Relaxed structures from a DFT study of Mg at the coincidence interface of Mo(110) with β-Si3N4(0001)

They can include metastable forms and reference structures, such as a clean host or a free molecule. Learned potentials proposed many of the starting structures, and made any amorphous part.

A periodic cell (MgMo90N64Si48), relaxed in r2SCAN with the first 43 atoms held:
203
Lattice="0 7.7175 0 -13.6428 0 0 -1.589 -1.1952 25.0863" pbc="T T T"
Mo -8.42 0.877 0.298
Mo -11.044 1.123 0.42
Mo -5.679 1.087 0.377
Mo -12.134 3.573 0.398
Mo -6.43 3.648 0.365
Mo -1.152 3.65 0.389
Mo -9.145 3.692 0.401
Mo -12.894 6.326 0.419
Mo -1.97 6.362 0.403
Mo -0.095 1.065 0.539
Mo -3.803 3.901 0.468
Mo -4.747 6.328 0.488
Mo -2.956 1.171 0.599
Mo -10.226 6.048 0.669
Mo -7.429 6.262 0.733
N -11.529 1.501 22.033
N -2.222 1.028 22.066
N -6.637 1.457 22.091
Si -14.833 2.458 22.116
N -9.056 4.964 22.099
N -4.761 5.199 22.065
N -13.46 5.405 22.12
Si -10.848 -0.092 22.189
Si -8.401 1.648 22.213
Si -4.013 3.615 22.18
N -2.261 3.849 22.215
Si -1.586 5.47 22.223
Si -7.99 6.339 22.232
N -9.079 0.025 22.329
N -4.514 -0.034 23.431
Si -12.052 2.371 23.426
N -13.751 2.521 23.428
Si -2.784 0.249 23.51
Si -5.623 1.343 23.496
Si -12.49 5.491 23.542
Si -5.175 6.053 23.508
N -11.491 -0.788 23.635
N -8.998 2.539 23.582
N -4.45 2.666 23.573
N -11.335 4.028 23.596
Si -9.538 4.213 23.588
N -6.906 6.341 23.62
N -2.11 6.243 23.74
Mo -10.152 2.355 2.572
Mo -7.409 2.398 2.596
Mo -1.969 2.443 2.649
Mo -0.167 4.972 2.596
Mo -11.98 7.513 2.636
Mo -6.499 -0.107 2.713
Mo -12.899 2.389 2.691
Mo -4.701 2.437 2.666
Mo -11.077 4.905 2.676
Mo -8.311 4.922 2.739
Mo -5.595 4.965 2.715
Mo -2.882 5.009 2.671
Mo -9.248 7.546 2.676
Mo -1.069 7.534 2.664
Mo -3.81 7.554 2.674
Mo -13.797 1.11 4.874
Mo -11.063 1.097 4.884
Mo -8.351 1.108 4.874
Mo -5.604 1.12 4.878
Mo -2.875 1.117 4.893
Mo -11.981 3.658 4.877
Mo -9.247 3.659 4.878
Mo -6.511 3.673 4.898
Mo -3.776 3.691 4.892
Mo -1.059 3.694 4.887
Mo -12.883 6.248 4.874
Mo -10.165 6.248 4.888
Mo -7.432 6.255 4.905
Mo -4.706 6.255 4.9
Mo -1.966 6.261 4.889
Mo -11.983 -0.178 7.104
Mo -9.24 -0.176 7.104
Mo -6.517 -0.171 7.123
Mo -3.773 -0.174 7.116
Mo -1.057 -0.169 7.114
Mo -12.883 2.396 7.098
Mo -10.153 2.391 7.098
Mo -7.416 2.406 7.102
Mo -4.688 2.399 7.106
Mo -1.964 2.4 7.112
Mo -13.787 4.962 7.112
Mo -11.067 4.958 7.104
Mo -8.34 4.965 7.104
Mo -5.594 4.981 7.12
Mo -2.87 4.981 7.113
Mo -11.065 1.131 9.305
Mo -8.322 1.11 9.316
Mo -5.612 1.058 9.29
Mo -9.223 3.677 9.318
Mo -6.517 3.7 9.295
Mo -3.778 3.687 9.318
Mo -1.048 3.686 9.329
Mo -10.154 6.227 9.325
Mo -7.414 6.242 9.346
Mo -12.872 6.258 9.309
Mo -2.878 1.09 9.365
Mo -13.825 1.152 9.37
Mo -11.946 3.657 9.352
Mo -4.717 6.261 9.359
Mo -1.965 6.274 9.35
Mo -4.709 2.457 11.345
Mo -12.027 -0.164 11.422
Mo -9.195 -0.166 11.401
Mo -2.845 4.977 11.419
Mo -7.392 2.394 11.465
Mo -8.327 4.868 11.541
Mo -13.606 4.975 11.472
Mo -11.006 4.987 11.514
Mo -1.064 -0.205 11.585
Mo -6.432 -0.09 11.641
Mo -3.753 -0.092 11.647
Mo -12.9 2.344 11.572
Mo -10.204 2.358 11.582
Mo -5.597 5.068 11.626
Mo -2.034 2.306 11.718
N -2.344 0.699 13.131
N -11.543 1.455 13.366
N -2.369 3.954 13.421
Si -10.94 -0.261 13.548
N -6.807 1.407 13.53
Si -8.574 1.602 13.548
Si -4.1 3.544 13.484
Si -1.612 5.747 13.467
Si -14.29 3.319 13.562
N -8.886 4.945 13.634
Si -7.986 6.44 13.572
N -9.204 -0.021 13.691
N -5.09 4.975 13.691
N -13.68 4.99 13.754
Mg -6.921 3.827 14.024
N -4.585 -0.033 14.747
Si -2.815 0.218 14.769
Si -12.048 2.258 14.85
N -11.369 3.896 14.829
Si -5.671 1.329 14.873
Si -9.641 4.136 14.94
Si -5.283 6.094 14.948
N -13.79 2.477 14.982
N -8.81 2.569 15.014
N -4.621 2.736 14.986
Si -12.478 5.253 14.983
N -2.113 6.361 14.986
N -11.468 6.68 15.01
N -7.029 6.31 15.052
N -2.311 1.046 16.265
N -11.582 1.437 16.33
Si -1.232 2.434 16.332
N -2.286 3.852 16.302
Si -10.879 -0.172 16.414
N -9.119 0.033 16.41
N -6.621 1.424 16.37
Si -8.377 1.63 16.432
Si -4.048 3.642 16.379
N -9.134 4.937 16.415
N -4.802 5.244 16.398
N -13.451 5.312 16.432
Si -1.575 5.468 16.385
Si -8.068 6.34 16.451
N -4.571 0.002 17.749
Si -2.81 0.199 17.739
Si -5.613 1.42 17.801
Si -12.118 2.283 17.765
N -13.888 2.403 17.779
N -4.547 2.821 17.825
N -11.401 3.894 17.797
Si -9.639 4.083 17.844
Si -12.449 5.315 17.85
Si -5.294 6.111 17.823
N -2.064 6.32 17.821
N -8.86 2.496 17.856
N -7.06 6.298 17.869
N -11.385 6.725 17.859
N -2.288 1.024 19.195
N -11.603 1.452 19.208
N -6.605 1.461 19.241
Si -1.232 2.439 19.22
N -2.275 3.862 19.244
N -4.804 5.252 19.247
Si -10.851 -0.142 19.29
N -9.091 0.033 19.321
Si -8.367 1.64 19.3
Si -4.032 3.664 19.267
N -9.113 4.922 19.272
N -13.439 5.35 19.281
Si -1.568 5.477 19.282
Si -8.048 6.327 19.317
Si -2.8 0.19 20.65
Si -12.105 2.323 20.629
N -13.869 2.446 20.639
N -11.365 -0.959 20.741
N -4.563 0.002 20.676
Si -5.608 1.425 20.674
N -8.866 2.488 20.731
N -4.521 2.806 20.698
N -11.388 3.934 20.715
Si -9.613 4.09 20.716
Si -12.433 5.355 20.708
Si -5.282 6.106 20.683
N -7.039 6.316 20.738
N -2.077 6.304 20.731

A periodic cell (MgMo90N64Si48), relaxed in r2SCAN with the first 43 atoms held:
203
Lattice="0 7.7175 0 -13.6428 0 0 -1.589 -1.1952 25.0863" pbc="T T T"
Mo -8.42 0.877 0.298
Mo -11.044 1.123 0.42
Mo -5.679 1.087 0.377
Mo -12.134 3.573 0.398
Mo -6.43 3.648 0.365
Mo -1.152 3.65 0.389
Mo -9.145 3.692 0.401
Mo -12.894 6.326 0.419
Mo -1.97 6.362 0.403
Mo -0.095 1.065 0.539
Mo -3.803 3.901 0.468
Mo -4.747 6.328 0.488
Mo -2.956 1.171 0.599
Mo -10.226 6.048 0.669
Mo -7.429 6.262 0.733
N -11.529 1.501 22.033
N -2.222 1.028 22.066
N -6.637 1.457 22.091
Si -14.833 2.458 22.116
N -9.056 4.964 22.099
N -4.761 5.199 22.065
N -13.46 5.405 22.12
Si -10.848 -0.092 22.189
Si -8.401 1.648 22.213
Si -4.013 3.615 22.18
N -2.261 3.849 22.215
Si -1.586 5.47 22.223
Si -7.99 6.339 22.232
N -9.079 0.025 22.329
N -4.514 -0.034 23.431
Si -12.052 2.371 23.426
N -13.751 2.521 23.428
Si -2.784 0.249 23.51
Si -5.623 1.343 23.496
Si -12.49 5.491 23.542
Si -5.175 6.053 23.508
N -11.491 -0.788 23.635
N -8.998 2.539 23.582
N -4.45 2.666 23.573
N -11.335 4.028 23.596
Si -9.538 4.213 23.588
N -6.906 6.341 23.62
N -2.11 6.243 23.74
Mo -10.156 2.349 2.573
Mo -7.411 2.394 2.597
Mo -0.172 4.968 2.598
Mo -11.985 7.509 2.638
Mo -6.501 -0.112 2.716
Mo -12.906 2.385 2.694
Mo -4.705 2.433 2.671
Mo -1.976 2.439 2.654
Mo -11.082 4.901 2.677
Mo -8.313 4.917 2.74
Mo -5.597 4.96 2.719
Mo -2.885 5.005 2.674
Mo -9.25 7.54 2.679
Mo -3.812 7.549 2.676
Mo -1.075 7.531 2.667
Mo -13.81 1.101 4.88
Mo -11.073 1.087 4.885
Mo -8.356 1.098 4.877
Mo -5.61 1.11 4.884
Mo -2.886 1.107 4.903
Mo -11.992 3.648 4.88
Mo -9.255 3.65 4.878
Mo -6.516 3.663 4.903
Mo -3.783 3.681 4.903
Mo -1.072 3.686 4.899
Mo -12.894 6.238 4.876
Mo -10.174 6.236 4.887
Mo -7.435 6.244 4.91
Mo -4.711 6.244 4.909
Mo -1.979 6.25 4.898
Mo -11.994 -0.197 7.101
Mo -9.249 -0.192 7.1
Mo -6.519 -0.19 7.133
Mo -3.79 -0.184 7.131
Mo -1.075 -0.188 7.122
Mo -12.902 2.379 7.109
Mo -10.164 2.371 7.096
Mo -7.425 2.391 7.107
Mo -4.697 2.391 7.118
Mo -1.988 2.387 7.125
Mo -13.81 4.943 7.122
Mo -11.08 4.941 7.107
Mo -8.349 4.949 7.099
Mo -5.6 4.963 7.133
Mo -2.889 4.971 7.146
Mo -5.632 1.04 9.308
Mo -13.845 1.129 9.341
Mo -11.077 1.106 9.292
Mo -8.33 1.099 9.312
Mo -11.964 3.636 9.345
Mo -9.25 3.653 9.327
Mo -6.536 3.684 9.29
Mo -12.897 6.223 9.302
Mo -10.151 6.198 9.316
Mo -7.429 6.221 9.339
Mo -2.908 1.068 9.361
Mo -3.791 3.675 9.377
Mo -1.084 3.668 9.369
Mo -4.73 6.229 9.431
Mo -2.012 6.238 9.389
Mo -12.017 -0.274 11.361
Mo -9.225 -0.15 11.394
Mo -4.752 2.411 11.368
Mo -1.074 -0.237 11.518
Mo -10.205 2.33 11.549
Mo -7.401 2.413 11.483
Mo -8.318 4.843 11.545
Mo -13.601 4.91 11.453
Mo -6.495 -0.094 11.624
Mo -12.881 2.33 11.574
Mo -10.974 4.991 11.566
Mo -5.675 5.033 11.642
Mo -3.803 -0.051 11.741
Mo -2.074 2.273 11.724
Mo -2.881 4.975 11.654
N -2.319 0.702 13.183
N -2.349 3.644 13.378
Si -1.406 6.01 13.432
Si -10.931 -0.203 13.522
N -6.803 1.335 13.458
N -11.588 1.485 13.505
Si -4.103 3.5 13.493
N -9.138 5.005 13.515
N -4.67 5.167 13.502
Si -8.536 1.615 13.569
Si -14.281 3.363 13.562
Si -8.025 6.364 13.557
N -9.19 -0.018 13.66
Mg -13.693 0.643 13.818
N -13.666 4.987 13.801
N -4.619 0.008 14.724
Si -2.882 0.247 14.812
Si -5.715 1.402 14.832
Si -5.269 6.085 14.849
N -11.341 3.957 14.901
Si -9.581 4.122 14.906
N -13.767 2.419 14.984
Si -11.939 2.351 14.958
N -8.93 2.503 15.011
N -4.61 2.758 14.978
Si -12.453 5.279 15.012
N -7.022 6.277 14.982
N -2.022 6.449 14.996
N -11.55 6.773 15.003
N -2.318 1.083 16.283
N -6.637 1.439 16.346
N -2.28 3.888 16.286
N -4.784 5.28 16.338
Si -10.865 -0.157 16.425
N -9.109 0.014 16.393
N -11.562 1.459 16.396
Si -8.391 1.631 16.413
Si -1.242 2.472 16.357
Si -4.057 3.673 16.352
N -9.111 4.93 16.388
Si -1.56 5.496 16.385
Si -8.039 6.322 16.408
N -13.44 5.315 16.45
N -4.568 0.023 17.733
Si -2.813 0.218 17.754
Si -5.621 1.44 17.771
Si -12.111 2.3 17.811
N -13.887 2.427 17.79
N -8.865 2.492 17.849
N -4.551 2.846 17.803
N -11.393 3.906 17.82
Si -9.622 4.086 17.825
Si -5.286 6.126 17.782
N -7.048 6.302 17.843
N -2.057 6.341 17.822
Si -12.438 5.322 17.867
N -11.38 6.733 17.862
N -2.288 1.037 19.205
N -11.605 1.452 19.233
N -6.6 1.471 19.227
Si -1.236 2.455 19.231
N -2.277 3.874 19.239
N -4.799 5.269 19.222
Si -10.842 -0.139 19.296
N -9.084 0.036 19.314
Si -8.363 1.646 19.291
Si -4.039 3.677 19.253
N -9.102 4.924 19.26
N -13.438 5.358 19.289
Si -1.568 5.488 19.282
Si -8.036 6.331 19.297
Si -12.104 2.33 20.642
N -13.869 2.456 20.644
N -11.359 -0.96 20.743
N -4.563 0.006 20.673
Si -2.803 0.194 20.653
Si -5.609 1.431 20.665
N -8.863 2.489 20.728
N -4.523 2.816 20.689
N -11.384 3.939 20.719
Si -9.605 4.093 20.708
Si -12.43 5.358 20.713
Si -5.28 6.107 20.672
N -7.038 6.317 20.73
N -2.078 6.309 20.732

A periodic cell (MgMo89N64Si48), relaxed in r2SCAN with the first 43 atoms held:
202
Lattice="0 7.7175 0 -13.6428 0 0 -1.589 -1.1952 25.0863" pbc="T T T"
Mo -8.42 0.877 0.298
Mo -11.044 1.123 0.42
Mo -5.679 1.087 0.377
Mo -12.134 3.573 0.398
Mo -6.43 3.648 0.365
Mo -1.152 3.65 0.389
Mo -9.145 3.692 0.401
Mo -12.894 6.326 0.419
Mo -1.97 6.362 0.403
Mo -0.095 1.065 0.539
Mo -3.803 3.901 0.468
Mo -4.747 6.328 0.488
Mo -2.956 1.171 0.599
Mo -10.226 6.048 0.669
Mo -7.429 6.262 0.733
N -11.529 1.501 22.033
N -2.222 1.028 22.066
N -6.637 1.457 22.091
Si -14.833 2.458 22.116
N -9.056 4.964 22.099
N -4.761 5.199 22.065
N -13.46 5.405 22.12
Si -10.848 -0.092 22.189
Si -8.401 1.648 22.213
Si -4.013 3.615 22.18
N -2.261 3.849 22.215
Si -1.586 5.47 22.223
Si -7.99 6.339 22.232
N -9.079 0.025 22.329
N -4.514 -0.034 23.431
Si -12.052 2.371 23.426
N -13.751 2.521 23.428
Si -2.784 0.249 23.51
Si -5.623 1.343 23.496
Si -12.49 5.491 23.542
Si -5.175 6.053 23.508
N -11.491 -0.788 23.635
N -8.998 2.539 23.582
N -4.45 2.666 23.573
N -11.335 4.028 23.596
Si -9.538 4.213 23.588
N -6.906 6.341 23.62
N -2.11 6.243 23.74
Mo -10.16 2.354 2.578
Mo -7.415 2.397 2.605
Mo -0.171 4.972 2.603
Mo -11.986 7.512 2.643
Mo -6.504 -0.109 2.717
Mo -12.905 2.388 2.7
Mo -4.707 2.437 2.673
Mo -1.976 2.445 2.654
Mo -11.082 4.906 2.685
Mo -8.316 4.921 2.746
Mo -5.599 4.964 2.724
Mo -2.884 5.009 2.677
Mo -9.252 7.544 2.683
Mo -1.073 7.534 2.672
Mo -3.813 7.554 2.678
Mo -13.812 1.109 4.883
Mo -11.075 1.094 4.903
Mo -8.36 1.106 4.879
Mo -5.613 1.116 4.888
Mo -2.887 1.113 4.905
Mo -11.993 3.658 4.899
Mo -9.26 3.658 4.891
Mo -6.522 3.669 4.908
Mo -3.787 3.688 4.906
Mo -1.069 3.69 4.907
Mo -12.896 6.243 4.888
Mo -10.178 6.245 4.902
Mo -7.445 6.252 4.923
Mo -4.714 6.251 4.912
Mo -1.978 6.257 4.904
Mo -12.003 -0.175 7.117
Mo -9.264 -0.191 7.128
Mo -6.526 -0.186 7.139
Mo -3.792 -0.172 7.13
Mo -1.07 -0.175 7.135
Mo -12.9 2.4 7.128
Mo -10.164 2.381 7.117
Mo -7.438 2.396 7.119
Mo -4.701 2.398 7.117
Mo -1.987 2.407 7.129
Mo -13.812 4.968 7.139
Mo -11.085 4.955 7.125
Mo -8.356 4.952 7.111
Mo -5.605 4.97 7.138
Mo -2.889 4.982 7.147
Mo -5.63 1.046 9.31
Mo -11.1 1.108 9.324
Mo -8.329 1.1 9.324
Mo -6.543 3.68 9.282
Mo -10.163 6.235 9.321
Mo -2.909 1.081 9.359
Mo -13.854 1.155 9.35
Mo -11.97 3.643 9.382
Mo -9.278 3.67 9.375
Mo -3.798 3.698 9.376
Mo -1.097 3.69 9.373
Mo -12.881 6.226 9.35
Mo -7.437 6.223 9.352
Mo -4.738 6.231 9.424
Mo -2.018 6.276 9.398
Mo -9.219 -0.157 11.407
Mo -4.753 2.436 11.358
Mo -13.731 4.984 11.45
Mo -1.053 -0.16 11.539
Mo -12.066 -0.119 11.467
Mo -7.39 2.396 11.503
Mo -6.485 -0.083 11.625
Mo -10.146 2.23 11.586
Mo -12.901 2.391 11.557
Mo -8.24 4.809 11.574
Mo -5.684 5.025 11.644
Mo -3.793 -0.08 11.743
Mo -2.116 2.264 11.731
Mo -2.848 5.008 11.654
Mg -10.975 4.987 11.963
N -2.353 0.673 13.14
N -11.558 1.417 13.347
N -2.359 3.656 13.362
N -6.795 1.325 13.458
Si -4.104 3.515 13.495
N -9.082 4.952 13.523
N -4.669 5.183 13.494
Si -1.336 6.121 13.473
Si -10.913 -0.27 13.575
Si -8.53 1.585 13.595
Si -14.296 3.366 13.573
Si -8.004 6.335 13.58
N -9.171 -0.054 13.675
N -13.655 5.016 13.782
N -4.595 0.014 14.719
Si -2.839 0.255 14.807
Si -5.7 1.397 14.836
Si -12.04 2.235 14.847
N -11.35 3.867 14.811
Si -9.592 4.073 14.91
Si -5.243 6.095 14.86
N -13.778 2.479 14.968
N -8.915 2.471 15.026
N -4.613 2.768 14.972
Si -12.442 5.224 15.015
N -7 6.27 14.994
N -2.035 6.438 15.001
N -11.452 6.663 15.025
N -2.32 1.087 16.281
N -11.585 1.409 16.331
N -6.625 1.427 16.348
Si -1.222 2.46 16.324
N -2.273 3.88 16.282
N -4.767 5.278 16.342
Si -10.854 -0.192 16.424
N -9.094 -0.009 16.408
Si -8.38 1.605 16.426
Si -4.041 3.668 16.354
N -9.107 4.901 16.38
N -13.431 5.298 16.447
Si -1.552 5.487 16.378
Si -8.032 6.296 16.413
N -4.561 0.015 17.737
Si -2.804 0.214 17.744
Si -5.611 1.433 17.773
Si -12.11 2.271 17.76
N -13.881 2.411 17.775
N -4.547 2.842 17.803
N -11.387 3.882 17.79
Si -9.62 4.066 17.82
Si -5.276 6.119 17.784
N -7.042 6.282 17.846
N -2.047 6.336 17.818
N -8.861 2.474 17.853
Si -12.432 5.302 17.861
N -11.368 6.71 17.87
N -2.284 1.033 19.201
N -11.601 1.443 19.209
N -6.596 1.463 19.228
Si -1.226 2.447 19.217
N -2.27 3.868 19.238
N -4.791 5.264 19.225
Si -10.84 -0.148 19.293
N -9.08 0.025 19.322
Si -8.359 1.634 19.295
Si -4.03 3.671 19.252
N -9.1 4.911 19.255
N -13.432 5.346 19.286
Si -1.562 5.482 19.277
Si -8.034 6.319 19.297
Si -2.798 0.192 20.648
Si -12.101 2.322 20.624
N -13.866 2.449 20.64
N -11.359 -0.962 20.746
N -4.56 0.004 20.676
Si -5.605 1.428 20.665
N -8.861 2.484 20.73
N -4.52 2.813 20.691
N -11.382 3.933 20.713
Si -9.604 4.089 20.706
Si -12.428 5.353 20.709
Si -5.277 6.105 20.67
N -7.036 6.311 20.732
N -2.073 6.306 20.731

A periodic cell (MgMo89N64Si48), relaxed in r2SCAN with the first 43 atoms held:
202
Lattice="0 7.7175 0 -13.6428 0 0 -1.589 -1.1952 25.0863" pbc="T T T"
Mo -8.42 0.877 0.298
Mo -11.044 1.123 0.42
Mo -5.679 1.087 0.377
Mo -12.134 3.573 0.398
Mo -6.43 3.648 0.365
Mo -1.152 3.65 0.389
Mo -9.145 3.692 0.401
Mo -12.894 6.326 0.419
Mo -1.97 6.362 0.403
Mo -0.095 1.065 0.539
Mo -3.803 3.901 0.468
Mo -4.747 6.328 0.488
Mo -2.956 1.171 0.599
Mo -10.226 6.048 0.669
Mo -7.429 6.262 0.733
N -11.529 1.501 22.033
N -2.222 1.028 22.066
N -6.637 1.457 22.091
Si -14.833 2.458 22.116
N -9.056 4.964 22.099
N -4.761 5.199 22.065
N -13.46 5.405 22.12
Si -10.848 -0.092 22.189
Si -8.401 1.648 22.213
Si -4.013 3.615 22.18
N -2.261 3.849 22.215
Si -1.586 5.47 22.223
Si -7.99 6.339 22.232
N -9.079 0.025 22.329
N -4.514 -0.034 23.431
Si -12.052 2.371 23.426
N -13.751 2.521 23.428
Si -2.784 0.249 23.51
Si -5.623 1.343 23.496
Si -12.49 5.491 23.542
Si -5.175 6.053 23.508
N -11.491 -0.788 23.635
N -8.998 2.539 23.582
N -4.45 2.666 23.573
N -11.335 4.028 23.596
Si -9.538 4.213 23.588
N -6.906 6.341 23.62
N -2.11 6.243 23.74
Mo -10.159 2.356 2.576
Mo -7.413 2.4 2.601
Mo -0.176 4.975 2.606
Mo -11.989 7.515 2.643
Mo -6.502 -0.107 2.719
Mo -12.908 2.392 2.696
Mo -4.705 2.439 2.676
Mo -1.978 2.445 2.659
Mo -11.085 4.909 2.681
Mo -8.315 4.924 2.743
Mo -5.598 4.965 2.724
Mo -2.888 5.01 2.679
Mo -9.251 7.548 2.681
Mo -1.076 7.537 2.672
Mo -3.813 7.554 2.683
Mo -13.817 1.115 4.891
Mo -11.081 1.1 4.892
Mo -8.362 1.109 4.882
Mo -5.612 1.122 4.89
Mo -2.888 1.117 4.914
Mo -12 3.663 4.891
Mo -9.261 3.661 4.884
Mo -6.519 3.676 4.91
Mo -3.783 3.692 4.914
Mo -1.073 3.698 4.903
Mo -10.18 6.249 4.895
Mo -12.9 6.25 4.886
Mo -7.437 6.254 4.918
Mo -4.711 6.257 4.918
Mo -1.979 6.261 4.914
Mo -12.005 -0.181 7.118
Mo -9.264 -0.17 7.103
Mo -6.522 -0.172 7.137
Mo -3.784 -0.168 7.141
Mo -1.081 -0.175 7.142
Mo -12.91 2.398 7.124
Mo -10.175 2.392 7.101
Mo -7.428 2.407 7.112
Mo -4.703 2.406 7.129
Mo -1.991 2.403 7.146
Mo -13.819 4.962 7.149
Mo -11.092 4.958 7.112
Mo -8.362 4.975 7.109
Mo -5.594 4.985 7.142
Mo -2.887 4.986 7.163
Mo -11.095 1.121 9.316
Mo -8.352 1.126 9.302
Mo -5.625 1.056 9.321
Mo -9.266 3.673 9.325
Mo -6.564 3.711 9.28
Mo -12.894 6.248 9.331
Mo -10.178 6.227 9.341
Mo -7.445 6.233 9.325
Mo -2.905 1.095 9.397
Mo -13.855 1.156 9.376
Mo -11.97 3.659 9.375
Mo -3.792 3.705 9.388
Mo -1.075 3.697 9.393
Mo -2.003 6.271 9.433
Mo -4.738 6.245 9.459
Mo -4.789 2.5 11.327
Mo -9.185 -0.142 11.405
Mo -12.041 -0.135 11.459
Mo -7.421 2.426 11.477
Mo -8.347 4.834 11.547
Mo -13.598 4.966 11.509
Mo -1.037 -0.179 11.581
Mo -6.627 -0.088 11.61
Mo -10.208 2.329 11.581
Mo -12.901 2.374 11.579
Mo -2.849 4.92 11.64
Mo -5.692 5.047 11.649
Mo -10.981 5.056 11.585
Mo -2.108 2.245 11.742
Mg -3.855 -0.133 12.085
N -2.213 0.716 13.201
N -11.564 1.409 13.345
N -6.788 1.326 13.442
N -2.349 3.647 13.381
Si -4.095 3.499 13.49
N -9.127 4.981 13.521
N -4.652 5.188 13.474
Si -1.409 6.031 13.468
Si -10.904 -0.3 13.57
Si -8.527 1.595 13.577
Si -14.291 3.334 13.595
Si -8.008 6.334 13.572
N -9.173 -0.043 13.664
N -13.67 4.997 13.788
N -4.565 0.018 14.676
Si -2.786 0.266 14.809
Si -5.691 1.394 14.823
N -11.36 3.853 14.839
Si -5.231 6.098 14.85
Si -12.037 2.224 14.856
Si -9.61 4.074 14.9
N -13.773 2.466 14.991
N -8.913 2.475 15.011
N -4.614 2.771 14.97
Si -12.443 5.214 15.01
N -6.994 6.265 14.984
N -2.045 6.418 15.007
N -11.454 6.655 15.021
N -2.309 1.081 16.297
N -11.58 1.398 16.338
N -6.619 1.419 16.336
Si -1.216 2.456 16.34
N -2.27 3.873 16.293
N -4.763 5.279 16.334
Si -10.852 -0.201 16.422
N -9.091 -0.014 16.397
Si -8.378 1.603 16.412
Si -4.039 3.667 16.353
N -9.107 4.898 16.373
N -13.43 5.295 16.448
Si -1.55 5.48 16.386
Si -8.029 6.29 16.405
N -4.56 0.013 17.731
Si -2.802 0.209 17.75
Si -5.61 1.431 17.767
Si -12.104 2.266 17.763
N -13.875 2.409 17.787
N -8.856 2.47 17.844
N -4.548 2.842 17.801
N -11.383 3.877 17.796
Si -9.617 4.063 17.815
Si -5.275 6.117 17.779
N -7.04 6.278 17.841
N -2.046 6.332 17.824
Si -12.429 5.296 17.861
N -11.364 6.703 17.87
N -2.284 1.031 19.205
N -11.597 1.439 19.213
N -6.594 1.461 19.224
Si -1.224 2.444 19.222
N -2.269 3.865 19.242
N -4.79 5.263 19.222
Si -10.837 -0.153 19.292
N -9.078 0.022 19.318
Si -8.358 1.632 19.289
Si -4.03 3.67 19.251
N -9.096 4.907 19.252
N -13.43 5.344 19.287
Si -1.56 5.479 19.281
Si -8.032 6.315 19.293
Si -2.799 0.19 20.649
Si -12.099 2.321 20.625
N -13.865 2.448 20.644
N -11.357 -0.964 20.747
N -4.56 0.002 20.675
Si -5.606 1.427 20.662
N -8.859 2.482 20.726
N -4.521 2.813 20.69
N -11.38 3.931 20.714
Si -9.602 4.087 20.703
Si -12.426 5.351 20.71
Si -5.278 6.104 20.668
N -7.036 6.309 20.73
N -2.073 6.305 20.733
